Relaxed structures from a DFT study of interstitial W in InAl7N8 (Cm)

They can include metastable forms and reference structures, such as a clean host or a free molecule. Learned potentials proposed many of the starting structures, and made any amorphous part.

A periodic cell (Al28In4N32W, charge +3, net moment 3 μB), relaxed in HSE06:
65
Lattice="-5.0701 6.3149 5.4776 5.0701 6.3149 -5.4776 -5.1002 6.3149 -5.4806" pbc="T T T"
Al -0.208 11.248 -8.054
N -0.654 9.472 -7.51
Al -2.609 9.471 -7.295
Al -2.561 12.7 -7.272
Al -2.599 15.786 -7.288
N -0.645 12.754 -7.211
N -2.979 6.303 -5.46
N 1.945 6.344 -5.468
N -3.139 9.472 -5.462
In 0.024 9.472 -5.483
N 2.115 9.472 -5.466
In -5.072 12.643 -5.486
N -2.979 12.64 -5.46
Al 0.023 6.324 -5.412
Al -5.095 9.471 -5.425
N -2.832 15.787 -5.377
Al -2.539 7.889 -4.557
Al -2.539 11.054 -4.557
Al -2.337 14.113 -4.557
N -0.663 7.785 -4.505
Al 2.552 7.914 -4.51
N -5.746 7.985 -4.482
N -5.746 10.958 -4.482
N -0.663 11.158 -4.505
N -5.787 14.319 -4.424
N -5.788 17.254 -4.424
W -4.291 15.787 -3.868
N -3.217 4.695 -2.759
N -3.219 7.868 -2.762
Al -0.034 7.878 -2.754
N -3.219 11.075 -2.762
Al -0.034 11.065 -2.754
N -3.218 14.248 -2.759
Al 0.032 4.76 -2.665
N 1.946 4.775 -2.662
Al -5.115 7.933 -2.748
N 1.878 7.904 -2.707
Al -5.115 11.01 -2.748
Al -5.278 14.01 -2.576
N -0.717 6.321 -1.952
N -5.765 9.472 -1.964
Al -2.637 9.472 -2.016
N -0.717 12.622 -1.952
N -0.716 9.472 -1.948
Al -2.423 3.157 -1.755
N -0.543 3.157 -1.802
Al -2.595 6.325 -1.838
Al -7.632 12.558 -1.795
Al -2.595 12.619 -1.838
N -5.716 12.504 -1.733
Al -0.943 9.472 -0.152
N -3.126 6.284 0.01
In -5.067 9.472 -0.023
N -2.851 9.472 -0.028
In -10.142 12.615 -0.008
Al -5.047 6.304 0.065
Al -7.408 11.145 0.921
Al -2.518 4.714 0.967
N -5.568 7.775 1.05
Al -2.629 7.812 1.006
Al -2.629 11.131 1.006
N -5.568 11.169 1.05
N -3.192 4.724 2.771
Al -5.038 7.868 2.813
N -3.124 7.853 2.816

A periodic cell (Al28In4N32W, charge +2, net moment 2 μB), relaxed in HSE06:
65
Lattice="-5.0701 6.3149 5.4776 5.0701 6.3149 -5.4776 -5.1002 6.3149 -5.4806" pbc="T T T"
Al -0.179 11.257 -8.084
N -0.663 9.472 -7.528
Al -2.612 9.472 -7.306
Al -2.568 12.69 -7.277
Al -2.597 15.786 -7.279
N -0.654 12.75 -7.21
N -2.988 6.309 -5.463
N 1.923 6.35 -5.469
N -3.154 9.471 -5.468
In 0.004 9.472 -5.504
N 2.097 9.471 -5.479
In -5.084 12.645 -5.48
N -2.988 12.634 -5.463
Al 0.005 6.329 -5.414
Al -5.117 9.472 -5.438
N -2.789 15.786 -5.379
Al -2.553 7.894 -4.553
Al -2.554 11.049 -4.553
N -0.677 7.792 -4.502
Al 2.537 7.916 -4.519
N -5.759 7.994 -4.484
N -5.759 10.949 -4.484
N -0.677 11.151 -4.501
Al -2.361 14.112 -4.545
N -5.847 14.261 -4.398
N -5.846 17.311 -4.398
W -4.316 15.786 -3.92
N -3.218 4.728 -2.751
N -3.229 7.875 -2.758
N -3.229 11.068 -2.758
N -3.217 14.214 -2.751
Al 0.006 4.761 -2.661
N 1.913 4.773 -2.658
Al -5.124 7.932 -2.749
Al -0.046 7.885 -2.75
N 1.87 7.906 -2.707
Al -5.124 11.011 -2.749
Al -0.046 11.058 -2.75
Al -5.249 14.001 -2.607
N -5.765 9.471 -1.967
Al -2.643 9.471 -1.99
N -0.726 6.331 -1.948
N -0.734 9.471 -1.945
N -0.726 12.612 -1.948
Al -2.478 3.157 -1.796
N -0.58 3.157 -1.807
Al -2.608 6.321 -1.84
Al -7.638 12.568 -1.8
Al -2.607 12.621 -1.84
N -5.724 12.508 -1.733
Al -0.897 9.472 -0.12
N -3.148 6.278 0.008
In -5.098 9.471 -0.011
N -2.857 9.472 -0.021
In -10.154 12.612 -0.002
Al -5.065 6.299 0.063
Al -7.431 11.146 0.933
Al -2.533 4.712 0.959
Al -2.644 7.807 1.007
Al -2.644 11.136 1.007
N -5.585 7.763 1.054
N -5.585 11.18 1.054
N -3.2 4.722 2.771
Al -5.064 7.867 2.817
N -3.157 7.855 2.82

A periodic cell (Al28In4N32W, charge +1, net moment 1 μB), relaxed in HSE06:
65
Lattice="-5.0701 6.3149 5.4776 5.0701 6.3149 -5.4776 -5.1002 6.3149 -5.4806" pbc="T T T"
Al -0.161 11.234 -8.098
N -0.681 9.471 -7.505
Al -2.616 9.472 -7.304
Al -2.565 12.684 -7.283
Al -2.576 15.786 -7.298
N -0.653 12.739 -7.224
N -2.984 6.317 -5.469
N 1.912 6.344 -5.465
N -3.156 9.471 -5.462
In 0.009 9.471 -5.505
N 2.102 9.472 -5.47
N -2.984 12.625 -5.469
In -5.078 12.658 -5.478
In -5.078 18.914 -5.478
Al -0.008 6.326 -5.418
Al -5.117 9.471 -5.44
Al -0.008 12.617 -5.418
N -2.709 15.786 -5.446
Al -2.411 14.145 -4.56
N -0.675 7.795 -4.496
Al -2.55 7.891 -4.548
Al 2.539 7.908 -4.525
N -5.755 7.99 -4.491
N -5.755 10.953 -4.491
Al -2.55 11.052 -4.548
N -0.675 11.148 -4.496
N -5.87 14.247 -4.405
N -5.87 17.326 -4.406
W -4.297 15.787 -3.863
Al -5.113 7.923 -2.755
N -3.22 7.878 -2.754
Al -5.113 11.02 -2.755
N -3.22 11.064 -2.754
N -3.192 4.756 -2.712
Al -0.012 4.765 -2.666
N 1.894 4.77 -2.657
Al -0.041 7.889 -2.746
N 1.875 7.902 -2.719
Al -0.041 11.054 -2.746
N -3.192 14.187 -2.712
Al -5.231 14.024 -2.62
N -5.74 9.471 -1.997
Al -2.641 9.471 -1.967
N -0.719 6.341 -1.942
N -0.727 9.472 -1.931
N -0.719 12.602 -1.943
Al -2.483 3.157 -1.795
N -0.583 3.157 -1.804
Al -2.601 6.322 -1.836
Al -7.635 12.574 -1.806
Al -2.601 12.621 -1.836
N -5.723 12.519 -1.747
Al -0.857 9.472 -0.091
N -3.158 6.284 0.013
In -5.151 9.472 -0.011
N -2.866 9.472 -0.016
Al -7.481 11.113 0.917
Al -2.531 4.721 0.953
Al -2.65 7.815 1.007
Al -2.65 11.128 1.007
N -5.611 7.753 1.055
N -5.611 11.189 1.055
N -3.195 4.726 2.759
Al -5.082 7.863 2.812
N -3.176 7.859 2.821

A periodic cell (Al28In4N32W), relaxed in HSE06:
65
Lattice="-5.0701 6.3149 5.4776 5.0701 6.3149 -5.4776 -5.1002 6.3149 -5.4806" pbc="T T T"
Al -0.027 11.04 -8.284
Al -2.426 9.319 -7.845
N -0.619 9.417 -7.557
Al 2.506 9.456 -7.373
Al -2.523 12.574 -7.279
Al -2.643 15.741 -7.259
N -0.614 12.522 -7.231
W -4.223 9.698 -6.305
N -2.97 6.328 -5.474
In -5.073 6.569 -5.485
In -0.129 9.468 -5.53
N 2.159 9.405 -5.432
N -2.939 12.628 -5.437
Al -0.058 12.619 -5.437
N -3.18 15.769 -5.438
N -2.756 9.502 -5.172
N -5.688 14.204 -4.581
N -5.704 17.299 -4.564
Al -2.477 7.82 -4.453
Al -2.55 14.211 -4.532
Al 2.2 7.693 -4.386
N -0.561 7.752 -4.444
Al -2.441 11.155 -4.405
N -0.546 11.162 -4.406
N -6.064 11.029 -4.22
N -6.161 7.684 -4.115
N 1.922 4.752 -2.85
Al -0.058 4.893 -2.865
N -3.209 4.7 -2.756
Al -5.065 14.134 -2.825
N -3.243 7.864 -2.707
N -3.217 11.049 -2.677
N -3.185 14.194 -2.732
Al -5.161 7.817 -2.603
N 1.765 7.83 -2.562
Al -0.092 7.893 -2.638
Al -5.14 11.021 -2.647
Al -0.054 11.052 -2.619
N -0.663 3.228 -2.071
N -0.796 6.333 -1.967
Al -2.655 6.263 -1.856
N -5.806 9.428 -1.899
N -0.747 12.641 -1.936
Al -2.558 9.453 -1.848
N -0.664 9.47 -1.805
Al -7.585 12.585 -1.84
N -5.682 12.639 -1.816
Al -2.623 12.637 -1.814
N -3.219 6.265 -0.06
In 0.036 6.034 -0.04
N -2.945 9.428 -0.008
Al -0.02 9.446 0.016
In -5.046 9.454 0.047
Al -5.154 12.606 -0.021
N -3.248 12.56 -0.025
Al -0.984 2.999 0.575
Al -2.454 7.77 0.771
Al -2.472 11.06 0.832
Al -7.667 11.035 0.912
N -5.796 11.165 0.921
N -5.744 7.768 1.002
Al -2.784 4.813 1.056
N -3.09 7.676 2.52
Al -5.031 7.811 2.712
N -3.259 4.701 2.883

A periodic cell (Al28In4N32W, charge +4, net moment 2 μB), relaxed in HSE06:
65
Lattice="-5.0701 6.3149 5.4776 5.0701 6.3149 -5.4776 -5.1002 6.3149 -5.4806" pbc="T T T"
Al -0.239 11.233 -8.054
N -0.646 9.472 -7.505
Al -2.613 9.472 -7.29
Al -2.561 12.698 -7.274
Al -2.594 15.786 -7.316
N -0.642 12.747 -7.214
N -2.99 6.314 -5.466
N 1.95 6.339 -5.464
N -3.14 9.472 -5.461
In 0.022 9.472 -5.472
N 2.112 9.472 -5.455
In -5.08 12.632 -5.49
N -2.99 12.629 -5.466
Al 0.026 6.324 -5.415
Al -5.092 9.472 -5.417
N -2.927 15.787 -5.343
Al -2.539 7.896 -4.558
Al -2.539 11.047 -4.558
N -0.664 7.779 -4.505
Al 2.55 7.913 -4.504
N -5.75 7.984 -4.475
N -5.75 10.959 -4.475
N -0.664 11.164 -4.505
Al -2.334 14.06 -4.549
N -5.743 14.359 -4.433
N -5.743 17.214 -4.433
W -4.225 15.787 -3.879
N -3.228 4.666 -2.768
N -3.222 7.866 -2.763
Al -0.039 7.874 -2.756
N -3.223 11.077 -2.763
Al -0.039 11.069 -2.756
N -3.228 14.277 -2.769
Al 0.038 4.756 -2.669
N 1.96 4.774 -2.672
Al -5.117 7.931 -2.744
N 1.874 7.904 -2.697
Al -5.117 11.012 -2.744
Al -5.31 14.025 -2.577
N -0.723 6.314 -1.956
Al -2.634 9.472 -2.029
N -0.714 9.472 -1.954
N -0.723 12.629 -1.956
N -5.775 9.472 -1.948
N -0.532 3.157 -1.798
Al -2.598 6.336 -1.83
Al -7.631 12.56 -1.796
Al -2.598 12.608 -1.83
Al -2.402 3.157 -1.725
N -5.713 12.51 -1.736
Al -0.953 9.472 -0.168
N -3.12 6.289 0.014
In -5.037 9.472 -0.026
N -2.845 9.472 -0.029
In -10.15 12.626 -0.012
Al -5.044 6.304 0.062
Al -7.404 11.199 0.929
Al -2.52 4.715 0.974
N -5.578 7.785 1.042
Al -2.621 7.816 1.001
Al -2.621 11.127 1.001
N -5.578 11.158 1.042
N -3.196 4.724 2.781
Al -5.032 7.872 2.809
N -3.11 7.854 2.806

A periodic cell (Al28In4N32W, net moment 2 μB), relaxed in HSE06:
65
Lattice="-5.0701 6.3149 5.4776 5.0701 6.3149 -5.4776 -5.1002 6.3149 -5.4806" pbc="T T T"
Al -0.015 11.053 -8.275
Al -2.313 9.303 -7.983
N -0.546 9.411 -7.569
Al 2.419 9.45 -7.377
Al -2.545 12.553 -7.269
N -0.644 12.564 -7.3
Al -2.645 15.742 -7.263
W -3.923 9.742 -6.31
N -2.978 6.306 -5.462
In -5.079 6.435 -5.466
In -0.226 9.457 -5.507
In -5.031 12.35 -5.536
Al -0.093 12.648 -5.456
N 2.09 9.441 -5.448
N -2.906 12.65 -5.423
N -3.198 15.768 -5.439
N -2.707 9.472 -4.946
N -5.71 14.195 -4.568
Al -2.541 14.227 -4.521
N -5.764 17.266 -4.528
N -0.554 7.717 -4.433
Al -2.455 7.763 -4.399
Al 2.288 7.769 -4.426
N -0.543 11.191 -4.408
N -6.024 7.89 -4.338
N -6.084 11.04 -4.279
Al -2.44 11.178 -4.347
N -3.212 4.711 -2.77
N 1.86 4.674 -2.808
Al -5.053 14.097 -2.822
Al -0.142 4.801 -2.748
N -3.263 7.848 -2.681
Al -5.176 7.875 -2.698
Al -0.059 7.865 -2.652
Al -5.167 11.012 -2.685
N -3.188 14.173 -2.734
N 1.822 7.814 -2.602
N -3.236 11.071 -2.633
Al -0.049 11.056 -2.628
N -0.814 6.335 -1.957
N -0.752 3.155 -1.873
N -5.823 9.437 -1.91
Al -2.556 9.446 -1.868
N -0.738 12.639 -1.922
Al -2.671 6.268 -1.841
N -0.648 9.457 -1.817
Al -7.588 12.597 -1.829
N -5.685 12.618 -1.796
Al -2.618 12.639 -1.788
N -3.259 6.263 -0.064
In -5.048 9.447 0.021
N -2.946 9.419 -0.015
Al -0.042 9.426 0.02
Al -5.132 12.578 0.018
N -3.219 12.581 0.012
Al -0.997 3.164 0.226
Al -2.478 7.745 0.757
Al -2.535 11.045 0.848
Al -7.649 11.018 0.914
N -5.741 7.793 1.03
N -5.781 11.129 0.979
Al -2.822 4.814 1.056
N -3.103 7.69 2.525
Al -5.063 7.857 2.764
N -3.256 4.709 2.89

A periodic cell (Al28In4N32W, charge +3, net moment 1 μB), relaxed in HSE06:
65
Lattice="-5.0701 6.3149 5.4776 5.0701 6.3149 -5.4776 -5.1002 6.3149 -5.4806" pbc="T T T"
Al -0.181 11.242 -8.08
N -0.636 9.472 -7.522
Al -2.598 9.472 -7.303
Al -2.554 12.688 -7.277
Al -2.585 15.787 -7.298
N -0.638 12.742 -7.214
N -2.984 6.319 -5.467
N 1.941 6.346 -5.464
N -3.14 9.472 -5.469
In 0.018 9.472 -5.491
N 2.11 9.472 -5.465
In -5.078 12.634 -5.485
N -2.984 12.624 -5.467
Al 0.021 6.329 -5.416
Al -5.101 9.472 -5.43
N -2.855 15.786 -5.346
Al -2.54 7.9 -4.554
Al -2.54 11.043 -4.554
N -0.664 7.787 -4.5
Al 2.549 7.916 -4.51
N -5.749 7.991 -4.476
N -5.749 10.952 -4.476
N -0.664 11.156 -4.5
Al -2.344 14.066 -4.535
N -5.795 14.304 -4.416
N -5.795 17.269 -4.416
W -4.25 15.786 -3.951
N -3.216 4.701 -2.757
N -3.22 7.874 -2.759
N -3.22 11.07 -2.759
N -3.216 14.242 -2.757
Al 0.027 4.757 -2.664
N 1.94 4.772 -2.667
Al -5.115 7.93 -2.743
Al -0.037 7.881 -2.748
N 1.88 7.905 -2.696
Al -5.115 11.013 -2.743
Al -0.037 11.062 -2.748
Al -5.251 14.016 -2.603
N -0.72 6.321 -1.952
Al -2.631 9.472 -2.006
N -0.72 12.622 -1.952
N -5.764 9.472 -1.95
N -0.717 9.472 -1.94
Al -2.444 3.157 -1.765
N -0.556 3.157 -1.803
Al -2.6 6.329 -1.835
Al -7.624 12.57 -1.799
Al -2.599 12.614 -1.834
N -5.708 12.517 -1.736
Al -0.929 9.472 -0.134
N -3.129 6.283 0.013
In -5.052 9.472 -0.014
N -2.85 9.472 -0.024
In -10.148 12.624 -0.008
Al -5.049 6.299 0.062
Al -7.414 11.193 0.943
Al -2.521 4.712 0.968
N -5.58 7.774 1.046
Al -2.623 7.81 1.004
Al -2.623 11.133 1.004
N -5.58 11.169 1.046
N -3.19 4.723 2.782
Al -5.043 7.872 2.813
N -3.13 7.857 2.811

A periodic cell (Al28In4N32W, charge +6), relaxed in DD-RSH-CAM:
65
Lattice="-5.0701 6.3149 5.4776 5.0701 6.3149 -5.4776 -5.1002 6.3149 -5.4806" pbc="T T T"
Al -0.864 10.983 -8.142
N -0.796 9.335 -7.418
Al -2.589 15.747 -7.415
N -0.657 12.602 -7.287
Al -2.649 9.272 -7.246
Al -2.558 12.729 -7.248
N -3.232 9.442 -5.467
In -0.025 9.418 -5.51
N 2.069 9.441 -5.521
N -3.048 12.597 -5.483
N -2.97 15.675 -5.494
Al -0.09 12.537 -5.438
Al -2.585 11.016 -4.563
N -0.786 7.601 -4.486
Al 2.526 7.931 -4.53
Al -2.697 7.978 -4.533
N -5.811 10.913 -4.511
N -0.719 11.062 -4.497
Al -2.511 14.076 -4.5
N -5.898 14.224 -4.473
N -5.402 17.15 -4.476
N -5.766 7.986 -4.438
Al -1.396 5.94 -3.804
N -2.838 4.698 -2.858
N 1.848 7.861 -2.753
Al -5.137 10.989 -2.788
N -3.249 11.004 -2.78
Al -0.051 10.987 -2.766
Al -5.131 14.185 -2.792
N -3.21 14.217 -2.766
N 2.164 4.703 -2.678
Al -5.133 7.836 -2.718
N -3.213 7.806 -2.733
Al -0.023 7.903 -2.708
Al 0.232 4.591 -2.538
N -0.739 6.218 -2.056
N -0.75 12.545 -2.054
N -5.783 9.425 -1.993
Al -2.624 12.584 -1.964
N -0.713 9.421 -1.879
Al -2.629 9.458 -1.945
Al -7.574 12.515 -1.881
N -5.677 12.581 -1.866
Al -2.422 3.038 -1.824
N -0.516 3.066 -1.802
Al -2.707 6.324 -1.68
Al -4.909 12.704 -0.198
N -3.026 12.688 -0.076
In -0.36 12.683 -0.096
In -0.04 6.292 0.009
In -5.197 9.395 -0.038
Al -0.884 9.371 -0.036
N -2.872 9.459 -0.002
Al -0.059 3.134 0.062
N -3.234 6.241 0.057
N -8.034 12.441 0.119
Al -2.573 4.677 0.944
W -8.57 10.816 0.907
Al -3.152 11.093 0.903
N -5.717 7.72 1.003
Al -2.663 7.769 1.023
N -5.107 11.203 1.041
Al -5.088 7.787 2.738
N -3.207 4.68 2.762
N -3.215 7.754 2.82

A periodic cell (Al28In4N32W, charge +5, net moment 1 μB), relaxed in DD-RSH-CAM:
65
Lattice="-5.0701 6.3149 5.4776 5.0701 6.3149 -5.4776 -5.1002 6.3149 -5.4806" pbc="T T T"
Al -0.156 10.986 -8.078
N -0.735 9.38 -7.418
Al -2.571 15.707 -7.443
Al -2.596 9.385 -7.299
Al 2.559 9.381 -7.308
Al -2.516 12.607 -7.294
N -0.61 12.599 -7.272
N -2.928 15.596 -5.56
In -0.046 9.403 -5.468
N 2.049 9.432 -5.493
N -3.233 9.466 -5.496
N -3.035 12.577 -5.504
Al -0.092 12.547 -5.407
Al -2.719 8.002 -4.563
Al -2.591 11.015 -4.564
N -0.789 7.611 -4.481
Al 2.523 7.913 -4.532
N -5.767 7.984 -4.452
N -5.81 10.918 -4.522
N -0.721 11.067 -4.473
Al -2.512 14.055 -4.513
N -5.899 14.214 -4.478
N -5.366 17.135 -4.458
Al -1.443 5.978 -3.816
N 1.857 7.814 -2.757
Al -5.132 10.995 -2.798
N -3.245 11.003 -2.776
Al -5.129 14.19 -2.796
N -3.217 14.195 -2.774
N -3.203 4.699 -2.736
Al -5.128 7.842 -2.73
N -3.214 7.818 -2.749
Al -0.023 7.885 -2.695
Al -0.048 10.989 -2.743
N 1.99 4.694 -2.648
Al 0.143 4.579 -2.547
N -0.823 6.206 -2.066
N -5.767 9.428 -2.013
Al -2.618 12.583 -1.955
N -0.742 12.552 -2.03
N -0.708 9.413 -1.864
Al -2.625 9.454 -1.935
Al -7.572 12.555 -1.888
N -5.674 12.588 -1.876
N -0.608 3.07 -1.807
Al -2.771 6.306 -1.682
Al -4.92 12.688 -0.197
In -0.37 12.629 -0.054
N -3.041 12.667 -0.065
Al -0.073 3.133 0.037
In -0.033 6.293 -0.018
In -5.211 9.394 -0.043
Al -0.873 9.396 -0.004
N -2.881 9.467 0.008
N -3.24 6.248 0.081
N -8.015 12.516 0.079
W -8.469 10.814 0.745
Al -2.576 4.677 0.949
N -5.715 7.725 1.022
Al -2.665 7.783 1.027
Al -3.147 11.085 0.966
N -5.182 11.207 1.023
N -3.197 4.681 2.78
Al -5.095 7.807 2.763
N -3.206 7.806 2.826

A periodic cell (Al28In4N32W, charge +4), relaxed in DD-RSH-CAM:
65
Lattice="-5.0701 6.3149 5.4776 5.0701 6.3149 -5.4776 -5.1002 6.3149 -5.4806" pbc="T T T"
Al -0.196 11.206 -8.059
N -0.654 9.472 -7.491
Al -2.57 15.787 -7.387
Al -2.601 9.471 -7.289
Al -2.546 12.685 -7.276
N -0.631 12.727 -7.217
N -2.987 6.329 -5.468
N 1.947 6.335 -5.459
N -3.152 9.471 -5.464
In 0.013 9.471 -5.469
N 2.11 9.471 -5.466
In -5.084 12.631 -5.48
N -2.986 12.614 -5.469
Al 0.026 6.332 -5.416
Al -5.11 9.472 -5.423
N -2.905 15.787 -5.378
Al -2.542 7.912 -4.557
Al -2.542 11.03 -4.558
N -0.669 7.775 -4.492
Al 2.549 7.914 -4.516
N -5.755 7.989 -4.471
N -5.755 10.954 -4.471
N -0.669 11.167 -4.493
Al -2.313 13.966 -4.474
N -5.742 14.35 -4.41
N -5.744 17.224 -4.411
W -4.164 15.79 -4.091
N -3.254 4.658 -2.779
N -3.223 7.87 -2.761
N -3.223 11.073 -2.761
N -3.254 14.285 -2.78
Al 0.037 4.753 -2.66
N 1.949 4.771 -2.667
Al -5.116 7.921 -2.744
Al -0.046 7.874 -2.746
N 1.875 7.897 -2.7
Al -5.116 11.021 -2.744
Al -0.046 11.069 -2.746
Al -5.267 14.051 -2.58
N -0.733 6.311 -1.952
N -5.764 9.471 -1.953
Al -2.635 9.472 -2.02
N -0.733 12.633 -1.953
N -0.724 9.472 -1.938
Al -2.44 3.157 -1.759
N -0.555 3.157 -1.804
Al -2.608 6.345 -1.818
Al -7.616 12.573 -1.798
Al -2.609 12.599 -1.819
N -5.702 12.53 -1.739
Al -0.966 9.472 -0.143
N -3.123 6.293 0.019
In -5.05 9.472 -0.018
N -2.851 9.472 -0.021
In -10.154 12.628 -0.003
Al -5.044 6.296 0.061
Al -2.521 4.714 0.962
N -5.577 7.777 1.047
Al -2.617 7.818 1.015
Al -2.618 11.126 1.015
N -5.578 11.166 1.047
Al -7.384 11.291 1.004
N -3.195 4.732 2.778
Al -5.033 7.875 2.817
N -3.121 7.857 2.81

A periodic cell (Al28In4N32W, charge +3, net moment 3 μB), relaxed in DD-RSH-CAM:
65
Lattice="-5.0701 6.3149 5.4776 5.0701 6.3149 -5.4776 -5.1002 6.3149 -5.4806" pbc="T T T"
Al -0.21 11.245 -8.058
N -0.655 9.472 -7.512
Al -2.611 9.472 -7.297
Al -2.56 12.699 -7.271
Al -2.597 15.786 -7.286
N -0.644 12.749 -7.215
N -2.976 6.303 -5.461
N 1.945 6.345 -5.467
N -3.137 9.472 -5.462
In 0.023 9.471 -5.482
N 2.116 9.472 -5.465
In -5.073 12.642 -5.486
N -2.976 12.64 -5.461
Al 0.022 6.326 -5.412
Al -5.096 9.471 -5.424
N -2.823 15.787 -5.372
Al -2.537 7.888 -4.557
Al -2.537 11.055 -4.557
Al -2.336 14.111 -4.558
N -0.662 7.783 -4.502
Al 2.554 7.916 -4.51
N -5.745 7.987 -4.48
N -5.745 10.956 -4.48
N -0.662 11.16 -4.502
N -5.789 14.322 -4.426
N -5.789 17.252 -4.427
W -4.29 15.788 -3.868
N -3.216 4.694 -2.76
N -3.219 7.869 -2.762
Al -0.035 7.878 -2.753
N -3.219 11.074 -2.762
Al -0.035 11.066 -2.753
N -3.217 14.249 -2.761
Al 0.03 4.762 -2.668
N 1.944 4.775 -2.663
Al -5.115 7.934 -2.748
N 1.878 7.904 -2.705
Al -5.115 11.009 -2.748
Al -5.28 14.013 -2.58
N -0.717 6.321 -1.954
N -5.763 9.472 -1.966
Al -2.637 9.472 -2.016
N -0.717 12.622 -1.954
N -0.72 9.472 -1.943
Al -2.422 3.157 -1.752
N -0.543 3.157 -1.802
Al -2.594 6.326 -1.838
Al -7.63 12.559 -1.794
Al -2.594 12.618 -1.838
N -5.715 12.508 -1.737
Al -0.952 9.472 -0.149
N -3.126 6.283 0.011
In -5.074 9.472 -0.02
N -2.851 9.472 -0.027
In -10.143 12.616 -0.008
Al -5.048 6.303 0.066
Al -7.406 11.147 0.92
Al -2.516 4.712 0.968
N -5.569 7.77 1.048
Al -2.628 7.812 1.006
Al -2.629 11.132 1.006
N -5.57 11.173 1.048
N -3.192 4.724 2.773
Al -5.04 7.867 2.81
N -3.126 7.853 2.814

A periodic cell (Al28In4N32W, charge +2, net moment 2 μB), relaxed in DD-RSH-CAM:
65
Lattice="-5.0701 6.3149 5.4776 5.0701 6.3149 -5.4776 -5.1002 6.3149 -5.4806" pbc="T T T"
Al -0.18 11.251 -8.089
N -0.666 9.471 -7.527
Al -2.615 9.472 -7.308
Al -2.566 12.688 -7.276
Al -2.593 15.786 -7.277
N -0.652 12.744 -7.215
N -2.985 6.31 -5.464
N 1.922 6.351 -5.469
N -3.153 9.471 -5.467
In 0.003 9.472 -5.501
N 2.098 9.472 -5.477
In -5.086 12.643 -5.48
N -2.986 12.633 -5.463
Al 0.005 6.33 -5.415
Al -5.119 9.471 -5.436
N -2.783 15.786 -5.376
Al -2.552 7.892 -4.553
Al -2.552 11.051 -4.553
N -0.677 7.789 -4.499
Al 2.539 7.918 -4.517
N -5.759 7.996 -4.481
N -5.759 10.946 -4.481
N -0.677 11.154 -4.498
Al -2.36 14.111 -4.547
N -5.849 14.262 -4.401
N -5.849 17.311 -4.4
W -4.32 15.786 -3.92
N -3.216 4.727 -2.753
N -3.228 7.876 -2.757
N -3.228 11.067 -2.757
N -3.216 14.216 -2.752
Al 0.005 4.761 -2.665
N 1.911 4.774 -2.66
Al -5.123 7.932 -2.748
Al -0.046 7.885 -2.749
N 1.871 7.906 -2.704
Al -5.123 11.011 -2.748
Al -0.046 11.058 -2.749
Al -5.25 14.007 -2.612
N -0.726 6.33 -1.951
N -5.762 9.471 -1.97
Al -2.641 9.472 -1.988
N -0.726 12.613 -1.951
N -0.735 9.471 -1.938
Al -2.477 3.157 -1.792
N -0.58 3.157 -1.808
Al -2.606 6.321 -1.841
Al -7.636 12.57 -1.799
Al -2.606 12.621 -1.841
N -5.722 12.515 -1.738
Al -0.904 9.472 -0.115
N -3.148 6.277 0.008
In -5.107 9.472 -0.009
N -2.857 9.471 -0.019
In -10.156 12.615 -0.003
Al -5.066 6.298 0.063
Al -7.43 11.147 0.931
Al -2.531 4.71 0.96
Al -2.643 7.806 1.007
Al -2.643 11.137 1.007
N -5.587 7.758 1.052
N -5.587 11.185 1.052
N -3.199 4.722 2.773
Al -5.065 7.867 2.812
N -3.159 7.855 2.818

A periodic cell (Al28In4N32W, charge +1, net moment 1 μB), relaxed in DD-RSH-CAM:
65
Lattice="-5.0701 6.3149 5.4776 5.0701 6.3149 -5.4776 -5.1002 6.3149 -5.4806" pbc="T T T"
Al -0.161 11.231 -8.104
N -0.683 9.472 -7.507
Al -2.617 9.472 -7.307
Al -2.564 12.681 -7.281
Al -2.576 15.786 -7.297
N -0.651 12.734 -7.228
N -2.983 6.315 -5.467
N 1.911 6.345 -5.462
N -3.154 9.471 -5.463
In 0.006 9.471 -5.504
N 2.102 9.471 -5.47
N -2.983 12.628 -5.467
In -5.082 12.659 -5.478
In -5.082 18.914 -5.478
Al -0.009 6.329 -5.418
Al -5.118 9.471 -5.438
Al -0.009 12.614 -5.418
N -2.692 15.786 -5.442
Al -2.409 14.146 -4.558
N -0.675 7.795 -4.493
Al -2.549 7.889 -4.549
Al 2.541 7.91 -4.524
N -5.756 7.992 -4.489
N -5.756 10.951 -4.489
Al -2.549 11.054 -4.549
N -0.675 11.148 -4.493
N -5.874 14.25 -4.408
N -5.874 17.323 -4.408
W -4.285 15.786 -3.863
Al -5.114 7.924 -2.756
N -3.221 7.881 -2.756
Al -5.114 11.018 -2.756
N -3.221 11.061 -2.756
N -3.184 4.756 -2.71
Al -0.012 4.767 -2.67
N 1.892 4.77 -2.659
Al -0.042 7.888 -2.744
N 1.877 7.9 -2.716
Al -0.042 11.055 -2.744
N -3.184 14.187 -2.71
Al -5.231 14.027 -2.626
N -5.74 9.471 -1.998
Al -2.639 9.472 -1.964
N -0.72 6.339 -1.944
N -0.73 9.471 -1.93
N -0.72 12.604 -1.944
Al -2.481 3.157 -1.793
N -0.581 3.157 -1.806
Al -2.601 6.326 -1.834
N -5.721 12.524 -1.751
Al -7.634 12.577 -1.803
Al -2.601 12.617 -1.834
Al -0.877 9.471 -0.092
N -3.159 6.283 0.016
In -5.157 9.472 -0.008
N -2.875 9.472 -0.015
Al -7.479 11.112 0.919
Al -2.529 4.718 0.954
Al -2.648 7.815 1.006
Al -2.648 11.128 1.006
N -5.612 7.749 1.053
N -5.612 11.194 1.053
N -3.193 4.728 2.761
Al -5.082 7.861 2.808
N -3.177 7.858 2.818
